Relaxed surfaces of YHf3C4 (Pm-3m)

Miller indices refer to the conventional cell with roughly a = 4.7 Å. A slab's termination, or an adsorbate's site, needn't be the most stable one. Unless it was free, the lattice is the bulk crystal's, which may come from another functional.

A (100) slab (12 C, 9 Hf and 3 Y atoms), relaxed in r2SCAN with the first 8 atoms held:
24
Lattice="4.7336 0 0 0 4.7336 0 0 0 27.1341" pbc="T T F"
Y 0 0 12.384
C 2.367 0 12.384
C 0 2.367 12.384
Hf 2.367 2.367 12.384
C 0 0 14.75
Hf 2.367 0 14.75
Hf 0 2.367 14.75
C 2.367 2.367 14.75
Y 0 0 7.49
C 2.367 0 7.743
C 0 2.367 7.743
Hf 2.367 2.367 7.835
C 0 0 9.984
Hf 2.367 0 10.022
Hf 0 2.367 10.022
C 2.367 2.367 10.02
Y 0 0 17.118
C 2.367 0 17.138
C 0 2.367 17.138
Hf 2.367 2.367 17.087
Hf 2.367 0 19.386
Hf 0 2.367 19.386
C 2.367 2.367 19.396
C 0 0 19.592

A (221) slab (28 C, 21 Hf and 7 Y atoms), relaxed in r2SCAN with the first 20 atoms held:
56
Lattice="6.6944 0 0 3.3472 10.0416 0 0 0 26.3451" pbc="T T F"
C 1.674 2.789 11.595
C 5.021 2.789 11.595
Y 3.347 7.81 11.595
Hf 6.694 7.81 11.595
C 0 0 12.384
C 3.347 0 12.384
Hf 1.674 5.021 12.384
Hf 5.021 5.021 12.384
Hf 3.347 2.231 13.173
Y 6.694 2.231 13.173
C 5.021 7.252 13.173
C 8.368 7.252 13.173
C 3.347 4.463 13.962
C 6.694 4.463 13.962
Hf 5.021 9.484 13.962
Hf 8.368 9.484 13.962
C 1.674 1.674 14.75
C 5.021 1.674 14.75
Hf 3.347 6.694 14.75
Y 6.694 6.694 14.75
Hf 5.379 1.764 7.891
C 3.271 6.841 8.009
C 5.624 3.989 8.31
Y 6.716 9.042 8.331
C 6.685 4.786 8.385
Hf 3.311 8.869 8.651
C 3.738 1.146 8.979
C 6.731 1.111 9.312
Hf 4.877 6.188 9.28
Hf 8.367 6.192 9.305
Y 3.34 3.301 9.9
C 5.053 8.424 9.888
C 8.289 8.376 9.934
Hf 6.687 3.308 10.276
C 3.323 5.543 10.72
Hf 1.622 0.554 10.881
Hf 5.012 0.554 10.866
C 6.677 5.594 10.886
Hf 1.655 3.891 15.465
Hf 4.996 3.905 15.454
C 3.346 8.909 15.55
C 6.665 8.948 15.729
Hf 6.644 1.181 16.096
Y 3.354 1.179 16.43
C 8.382 6.113 16.523
C 5 6.178 16.48
C 6.708 3.361 17.028
Hf 4.942 8.271 16.963
Hf 8.399 8.335 16.951
C 3.667 3.374 17.323
Hf 6.669 5.439 17.658
C 5.418 0.573 18.069
Y 3.375 5.583 18.133
Hf 5.271 2.791 18.467
C 9.529 9.586 18.52
C 3.37 8.384 18.602

A (211) slab (24 C, 18 Hf and 6 Y atoms), relaxed in r2SCAN:
48
Lattice="6.6944 0 0 0 8.1989 0 0 0 26.895" pbc="T T F"
Hf 5.207 7.787 7.806
C 3.46 5.025 8.141
C 3.576 6.353 8.284
Y 0.097 2.726 8.52
C 6.656 6.753 8.776
Hf 3.423 2.83 8.857
C 5.079 1.267 9.155
C 1.787 1.64 9.517
Hf 1.625 5.52 9.691
Hf 5.137 5.439 9.821
Y 3.361 0.012 10.439
C 0.067 4.079 10.448
C 3.443 4.066 10.641
Hf 0.068 8.179 10.558
C 1.702 6.839 11.405
Hf 1.724 2.727 11.531
C 5.056 6.849 11.508
Hf 5.093 2.747 11.635
C 3.426 1.332 12.432
C 0.049 1.359 12.451
Y 0.062 5.482 12.529
Hf 3.404 5.464 12.497
C 5.09 4.066 13.429
Hf 5.072 8.188 13.426
Hf 1.725 0.01 13.469
C 1.743 4.133 13.466
Hf 0.057 2.735 14.398
Y 3.409 2.717 14.366
C 3.397 6.839 14.443
C 0.079 6.867 14.463
Hf 1.746 5.452 15.26
C 1.709 1.35 15.387
Hf 5.071 5.472 15.364
C 5.049 1.36 15.49
Hf 3.416 0.02 16.337
C 0.096 4.133 16.254
C 3.414 4.12 16.447
Y 0.014 8.187 16.456
Hf 1.789 2.76 17.074
Hf 4.972 2.679 17.204
C 5.135 6.559 17.378
C 1.732 6.932 17.74
Hf 0.076 5.369 18.038
C 3.308 1.446 18.119
Y 3.444 5.472 18.375
C 0.229 1.846 18.61
C 0.112 3.174 18.754
Hf 1.86 0.412 19.089

A (111) slab (16 C, 12 Hf and 4 Y atoms), relaxed in r2SCAN with the first 12 atoms held:
32
Lattice="6.6944 0 0 3.3472 5.7975 0 0 0 26.2319" pbc="T T F"
Y 3.347 1.932 11.749
Hf 6.694 1.932 11.749
Hf 5.021 4.831 11.749
Hf 8.368 4.831 11.749
C 1.674 0.966 13.116
C 5.021 0.966 13.116
C 3.347 3.865 13.116
C 6.694 3.865 13.116
Y 0 0 14.482
Hf 3.347 0 14.482
Hf 1.674 2.899 14.482
Hf 5.021 2.899 14.482
C 6.694 1.347 7.669
C 6.694 0.022 7.776
Y 6.694 3.741 8.71
Hf 1.641 0.966 9.198
Hf 5.053 0.966 9.198
Hf 3.347 3.969 9.174
C 5.023 2.924 10.188
C 8.366 2.924 10.188
C 6.694 5.759 10.17
C 6.694 0.007 10.467
C 3.347 1.936 15.938
C 6.694 2.01 15.939
C 5.086 4.796 15.942
C 8.303 4.796 15.942
Hf 1.534 0.888 17.103
Hf 5.16 0.888 17.103
Hf 3.347 4.028 17.106
Y 6.694 3.867 17.345
C 3.347 1.934 17.541
C 6.694 0.005 18.282
